Relaxed surfaces of BaCrN2 (P4/nmm)

Miller indices refer to the conventional cell with roughly a = 3.9 Å, c = 7.8 Å. A slab's termination, or an adsorbate's site, needn't be the most stable one. Unless it was free, the lattice is the bulk crystal's, which may come from another functional.

A (001) slab (4 Ba, 4 Cr and 8 N atoms, net moment 7.6 μB), relaxed in RPBE:
16
Lattice="3.944 0 0 0 3.944 0 0 0 28.9986" pbc="T T F"
Ba 0.986 0.986 7.805
N 2.958 2.958 8.116
Cr 2.958 2.958 9.845
N 2.958 0.986 10.486
N 0.986 2.958 10.486
Cr 0.986 0.986 11.125
N 0.986 0.986 12.888
Ba 2.958 2.958 13.063
Ba 0.986 0.986 15.936
N 2.958 2.958 16.111
Cr 2.958 2.958 17.874
N 2.958 0.986 18.513
N 0.986 2.958 18.513
Cr 0.986 0.986 19.154
N 0.986 0.986 20.882
Ba 2.958 2.958 21.194

A (001) slab with O added as an adsorbate (16 Ba, 16 Cr, 32 N and 1 O atoms, net moment 28.6 μB), relaxed in RPBE with the first 32 atoms held:
65
Lattice="7.8879 0 0 0 7.8879 0 0 0 28.9986" pbc="T T F"
Ba 0.986 0.986 6.555
Ba 4.93 0.986 6.555
Ba 0.986 4.93 6.555
Ba 4.93 4.93 6.555
N 2.958 2.958 6.866
N 6.902 2.958 6.866
N 2.958 6.902 6.866
N 6.902 6.902 6.866
Cr 2.958 2.958 8.595
Cr 6.902 2.958 8.595
Cr 2.958 6.902 8.595
Cr 6.902 6.902 8.595
N 2.958 0.986 9.236
N 6.902 0.986 9.236
N 0.986 2.958 9.236
N 4.93 2.958 9.236
N 2.958 4.93 9.236
N 6.902 4.93 9.236
N 0.986 6.902 9.236
N 4.93 6.902 9.236
Cr 0.986 0.986 9.875
Cr 4.93 0.986 9.875
Cr 0.986 4.93 9.875
Cr 4.93 4.93 9.875
N 0.986 0.986 11.638
N 4.93 0.986 11.638
N 0.986 4.93 11.638
N 4.93 4.93 11.638
Ba 2.958 2.958 11.813
Ba 6.902 2.958 11.813
Ba 2.958 6.902 11.813
Ba 6.902 6.902 11.813
Ba 0.986 0.983 14.674
Ba 4.93 0.968 14.699
Ba 0.986 4.933 14.674
Ba 4.93 4.948 14.699
N 2.98 2.958 14.831
N 6.879 2.958 14.83
N 2.946 6.902 14.874
N 6.914 6.902 14.874
Cr 2.967 2.958 16.582
Cr 6.892 2.958 16.581
Cr 2.96 6.902 16.643
Cr 6.899 6.902 16.643
N 2.97 1.008 17.229
N 6.89 1.008 17.228
N 0.986 2.958 17.154
N 2.97 4.908 17.229
N 6.89 4.908 17.228
N 4.929 6.902 17.245
N 4.93 2.958 17.264
N 0.986 6.902 17.256
Cr 0.985 0.978 17.861
Cr 4.93 0.955 17.933
Cr 0.985 4.938 17.861
Cr 4.93 4.961 17.933
N 0.984 1.098 19.525
N 0.984 4.818 19.525
N 4.93 1.034 19.621
N 4.93 4.882 19.621
Ba 2.961 2.958 19.886
Ba 6.894 2.958 19.882
Ba 2.801 6.902 20.443
Ba 7.08 6.902 20.463
O 1.004 6.902 21.876

A (001) slab (16 Ba, 16 Cr and 32 N atoms, net moment 30.6 μB), relaxed in RPBE with the first 32 atoms held:
64
Lattice="7.8879 0 0 0 7.8879 0 0 0 28.9986" pbc="T T F"
Ba 0.986 0.986 6.555
Ba 4.93 0.986 6.555
Ba 0.986 4.93 6.555
Ba 4.93 4.93 6.555
N 2.958 2.958 6.866
N 6.902 2.958 6.866
N 2.958 6.902 6.866
N 6.902 6.902 6.866
Cr 2.958 2.958 8.595
Cr 6.902 2.958 8.595
Cr 2.958 6.902 8.595
Cr 6.902 6.902 8.595
N 2.958 0.986 9.236
N 6.902 0.986 9.236
N 0.986 2.958 9.236
N 4.93 2.958 9.236
N 2.958 4.93 9.236
N 6.902 4.93 9.236
N 0.986 6.902 9.236
N 4.93 6.902 9.236
Cr 0.986 0.986 9.875
Cr 4.93 0.986 9.875
Cr 0.986 4.93 9.875
Cr 4.93 4.93 9.875
N 0.986 0.986 11.638
N 4.93 0.986 11.638
N 0.986 4.93 11.638
N 4.93 4.93 11.638
Ba 2.958 2.958 11.813
Ba 6.902 2.958 11.813
Ba 2.958 6.902 11.813
Ba 6.902 6.902 11.813
Ba 0.986 0.987 14.693
Ba 4.93 0.985 14.694
Ba 0.986 4.929 14.693
Ba 4.93 4.931 14.694
N 2.961 2.958 14.868
N 6.9 2.958 14.868
N 2.956 6.902 14.868
N 6.904 6.902 14.868
Cr 2.959 2.958 16.632
Cr 6.902 2.958 16.632
Cr 2.958 6.902 16.632
Cr 6.902 6.902 16.632
N 2.958 0.986 17.273
N 6.902 0.986 17.273
N 0.986 2.958 17.271
N 4.93 2.958 17.279
N 2.958 4.93 17.273
N 6.902 4.93 17.273
N 0.986 6.902 17.274
N 4.93 6.902 17.268
Cr 0.986 0.984 17.914
Cr 4.93 0.983 17.915
Cr 0.986 4.932 17.914
Cr 4.93 4.933 17.915
N 0.986 0.985 19.642
N 4.93 0.98 19.643
N 0.986 4.931 19.642
N 4.93 4.936 19.643
Ba 2.959 2.958 19.951
Ba 6.902 2.958 19.951
Ba 2.958 6.902 19.967
Ba 6.903 6.902 19.968
